Relaxed crystal structures

ScInF6 (R-3), relaxed in r2SCAN:
{"group": "R-3", "cell": {"a": 5.452, "c": 14.249}, "sites": [["Sc", "3a", 0, 0, 0], ["In", "3b", 0, 0, 0.5], ["F", "18f", 0.0052, 0.4027, 0.7487]]}

AuSc7In8F48 (R-3), relaxed in r2SCAN:
{"group": "R-3", "cell": {"a": 10.764, "c": 28.662}, "sites": [["Au", "3a", 0, 0, 0], ["Sc", "3b", 0, 0, 0.5], ["Sc", "9d", 0.5, 0, 0.5], ["Sc", "9e", 0.5, 0, 0], ["In", "6c", 0, 0, 0.2499], ["In", "18f", 0.0001, 0.5003, 0.7501], ["F", "18f", 0.0002, 0.3045, 0.3737], ["F", "18f", 0.0015, 0.3062, 0.8737], ["F", "18f", 0.003, 0.8061, 0.8746], ["F", "18f", 0.0033, 0.8066, 0.3746], ["F", "18f", 0.0131, 0.8478, 0.0429], ["F", "18f", 0.0272, 0.8633, 0.5411], ["F", "18f", 0.0304, 0.1694, 0.7923], ["F", "18f", 0.0316, 0.1698, 0.2921]]}

AuInF6 (P-1), no spin, relaxed in r2SCAN:
{"group": "P-1", "cell": {"a": 5.962, "b": 6.579, "c": 5.633, "alpha": 50.45, "beta": 48.91, "gamma": 48.5}, "sites": [["Au", "1a", 0, 0, 0], ["In", "1h", 0.5, 0.5, 0.5], ["F", "2i", 0.7489, 0.1244, 0.3742], ["F", "2i", 0.4021, 0.8077, 0.046], ["F", "2i", 0.0949, 0.471, 0.7125]]}

PdSc8In7F48 (P-1), relaxed in r2SCAN:
{"group": "P-1", "cell": {"a": 10.786, "b": 10.788, "c": 11.343, "alpha": 61.67, "beta": 89.98, "gamma": 60.18}, "sites": [["Pd", "1a", 0, 0, 0], ["Sc", "2i", 0.2472, 0.9987, 0.7529], ["Sc", "2i", 0.2485, 0.9978, 0.2483], ["Sc", "2i", 0.2501, 0.5002, 0.7497], ["Sc", "2i", 0.252, 0.5011, 0.2494], ["In", "1b", 0, 0, 0.5], ["In", "1c", 0, 0.5, 0], ["In", "1d", 0.5, 0, 0], ["In", "1e", 0.5, 0.5, 0], ["In", "1f", 0.5, 0, 0.5], ["In", "1g", 0, 0.5, 0.5], ["In", "1h", 0.5, 0.5, 0.5], ["F", "2i", 0.0683, 0.0515, 0.121], ["F", "2i", 0.0716, 0.0548, 0.6273], ["F", "2i", 0.0722, 0.5552, 0.6268], ["F", "2i", 0.0761, 0.5486, 0.1299], ["F", "2i", 0.1198, 0.0533, 0.8793], ["F", "2i", 0.123, 0.0556, 0.3684], ["F", "2i", 0.1285, 0.5532, 0.8741], ["F", "2i", 0.1316, 0.5485, 0.3769], ["F", "2i", 0.1762, 0.2452, 0.6341], ["F", "2i", 0.1765, 0.2439, 0.123], ["F", "2i", 0.1809, 0.7468, 0.6261], ["F", "2i", 0.1909, 0.7393, 0.1301], ["F", "2i", 0.3172, 0.753, 0.3721], ["F", "2i", 0.3171, 0.7534, 0.8743], ["F", "2i", 0.3199, 0.2536, 0.874], ["F", "2i", 0.3224, 0.2522, 0.3747], ["F", "2i", 0.3697, 0.9515, 0.6277], ["F", "2i", 0.3729, 0.4448, 0.6268], ["F", "2i", 0.3735, 0.9444, 0.1271], ["F", "2i", 0.3763, 0.4401, 0.1282], ["F", "2i", 0.4208, 0.9498, 0.3715], ["F", "2i", 0.4232, 0.9465, 0.8749], ["F", "2i", 0.4274, 0.4469, 0.8717], ["F", "2i", 0.4321, 0.4403, 0.3757]]}

Sc7In8NbF48 (R-3), relaxed in r2SCAN:
{"group": "R-3", "cell": {"a": 10.839, "c": 28.658}, "sites": [["Sc", "3a", 0, 0, 0], ["Sc", "9d", 0.5, 0, 0.5], ["Sc", "9e", 0.5, 0, 0], ["In", "6c", 0, 0, 0.2501], ["In", "18f", 0.001, 0.5003, 0.7496], ["Nb", "3b", 0, 0, 0.5], ["F", "18f", 0.0002, 0.3017, 0.8736], ["F", "18f", 0.001, 0.3035, 0.3734], ["F", "18f", 0.0031, 0.8032, 0.3746], ["F", "18f", 0.0034, 0.8038, 0.8747], ["F", "18f", 0.0218, 0.8584, 0.5435], ["F", "18f", 0.0282, 0.865, 0.0411], ["F", "18f", 0.0334, 0.1694, 0.2922], ["F", "18f", 0.0342, 0.1697, 0.7921]]}

AuSc7In8F48 (R-3), relaxed in PBE0:
{"group": "R-3", "cell": {"a": 11.397, "c": 28.357}, "sites": [["Au", "3a", 0, 0, 0], ["Sc", "3b", 0, 0, 0.5], ["Sc", "9d", 0.5, 0, 0.5], ["Sc", "9e", 0.5, 0, 0], ["In", "6c", 0, 0, 0.25], ["In", "18f", 0.0009, 0.5002, 0.2498], ["F", "18f", 0.0022, 0.7256, 0.128], ["F", "18f", 0.002, 0.7264, 0.6274], ["F", "18f", 0.0055, 0.7773, 0.8762], ["F", "18f", 0.0059, 0.7788, 0.376], ["F", "18f", 0.0407, 0.8744, 0.0425], ["F", "18f", 0.0535, 0.89, 0.5411], ["F", "18f", 0.0649, 0.1693, 0.7922], ["F", "18f", 0.0647, 0.1696, 0.2921]]}

Sc7In8NbF48 (R-3), relaxed in PBE0:
{"group": "R-3", "cell": {"a": 11.483, "c": 28.408}, "sites": [["Sc", "3a", 0, 0, 0], ["Sc", "9d", 0.5, 0, 0.5], ["Sc", "9e", 0.5, 0, 0], ["In", "6c", 0, 0, 0.25], ["In", "18f", 0.0014, 0.5009, 0.7495], ["Nb", "3b", 0, 0, 0.5], ["F", "18f", 0.0029, 0.2671, 0.1279], ["F", "18f", 0.0034, 0.2687, 0.6286], ["F", "18f", 0.0069, 0.2368, 0.8765], ["F", "18f", 0.0067, 0.2378, 0.3766], ["F", "18f", 0.0533, 0.1647, 0.5435], ["F", "18f", 0.0593, 0.1631, 0.0411], ["F", "18f", 0.0754, 0.906, 0.7921], ["F", "18f", 0.0757, 0.9064, 0.2922]]}

AgSc8In7F48 (R-3), relaxed in r2SCAN:
{"group": "R-3", "cell": {"a": 10.805, "c": 28.527}, "sites": [["Ag", "3a", 0, 0, 0], ["Sc", "6c", 0, 0, 0.2499], ["Sc", "18f", 0.0019, 0.5009, 0.7496], ["In", "3b", 0, 0, 0.5], ["In", "9d", 0.5, 0, 0.5], ["In", "9e", 0.5, 0, 0], ["F", "18f", 0.0016, 0.3039, 0.1239], ["F", "18f", 0.003, 0.3052, 0.6244], ["F", "18f", 0.0033, 0.8044, 0.6246], ["F", "18f", 0.0028, 0.8054, 0.1244], ["F", "18f", 0.0254, 0.167, 0.0422], ["F", "18f", 0.0279, 0.864, 0.7911], ["F", "18f", 0.0287, 0.8647, 0.291], ["F", "18f", 0.034, 0.1705, 0.5424]]}

Sc7In8RuF48 (R-3), relaxed in r2SCAN:
{"group": "R-3", "cell": {"a": 10.742, "c": 28.53}, "sites": [["Sc", "3a", 0, 0, 0], ["Sc", "9d", 0.5, 0, 0.5], ["Sc", "9e", 0.5, 0, 0], ["In", "6c", 0, 0, 0.2502], ["In", "18f", 0.0032, 0.5013, 0.2493], ["Ru", "3b", 0, 0, 0.5], ["F", "18f", 0.0016, 0.1963, 0.8741], ["F", "18f", 0.002, 0.6947, 0.8742], ["F", "18f", 0.0025, 0.1945, 0.3743], ["F", "18f", 0.0043, 0.6972, 0.3752], ["F", "18f", 0.017, 0.1596, 0.5408], ["F", "18f", 0.0279, 0.8587, 0.2924], ["F", "18f", 0.0292, 0.8599, 0.7922], ["F", "18f", 0.0308, 0.1661, 0.0412]]}

Sc8In7HfF48 (R-3), relaxed in r2SCAN:
{"group": "R-3", "cell": {"a": 10.955, "c": 28.617}, "sites": [["Sc", "6c", 0, 0, 0.2501], ["Sc", "18f", 0.0038, 0.4981, 0.7491], ["In", "3a", 0, 0, 0], ["In", "9d", 0.5, 0, 0.5], ["In", "9e", 0.5, 0, 0], ["Hf", "3b", 0, 0, 0.5], ["F", "18f", 0.0024, 0.1994, 0.3773], ["F", "18f", 0.0022, 0.7963, 0.1237], ["F", "18f", 0.0055, 0.2977, 0.6248], ["F", "18f", 0.0095, 0.3064, 0.1282], ["F", "18f", 0.0192, 0.1769, 0.0458], ["F", "18f", 0.0368, 0.8718, 0.2908], ["F", "18f", 0.0377, 0.1636, 0.5409], ["F", "18f", 0.0375, 0.873, 0.7908]]}

Sc8In7RhF48 (R-3), relaxed in r2SCAN:
{"group": "R-3", "cell": {"a": 10.794, "c": 28.436}, "sites": [["Sc", "6c", 0, 0, 0.2501], ["Sc", "18f", 0.0044, 0.5022, 0.2491], ["In", "3a", 0, 0, 0], ["In", "9d", 0.5, 0, 0.5], ["In", "9e", 0.5, 0, 0], ["Rh", "3b", 0, 0, 0.5], ["F", "18f", 0.0011, 0.3028, 0.3775], ["F", "18f", 0.0009, 0.6958, 0.1237], ["F", "18f", 0.0035, 0.1964, 0.6249], ["F", "18f", 0.0053, 0.2008, 0.1252], ["F", "18f", 0.0263, 0.1638, 0.2912], ["F", "18f", 0.0269, 0.1635, 0.7912], ["F", "18f", 0.0311, 0.8685, 0.5405], ["F", "18f", 0.0373, 0.8651, 0.0424]]}

Sc8In7IrF48 (R-3), relaxed in r2SCAN:
{"group": "R-3", "cell": {"a": 10.807, "c": 28.466}, "sites": [["Sc", "6c", 0, 0, 0.2501], ["Sc", "18f", 0.0032, 0.5016, 0.2493], ["In", "3a", 0, 0, 0], ["In", "9d", 0.5, 0, 0.5], ["In", "9e", 0.5, 0, 0], ["Ir", "3b", 0, 0, 0.5], ["F", "18f", 0.0002, 0.3023, 0.377], ["F", "18f", 0.0016, 0.6968, 0.124], ["F", "18f", 0.0032, 0.1971, 0.6248], ["F", "18f", 0.0045, 0.2004, 0.125], ["F", "18f", 0.0272, 0.1638, 0.2912], ["F", "18f", 0.0278, 0.1637, 0.7911], ["F", "18f", 0.0309, 0.8668, 0.5411], ["F", "18f", 0.0361, 0.8646, 0.0424]]}
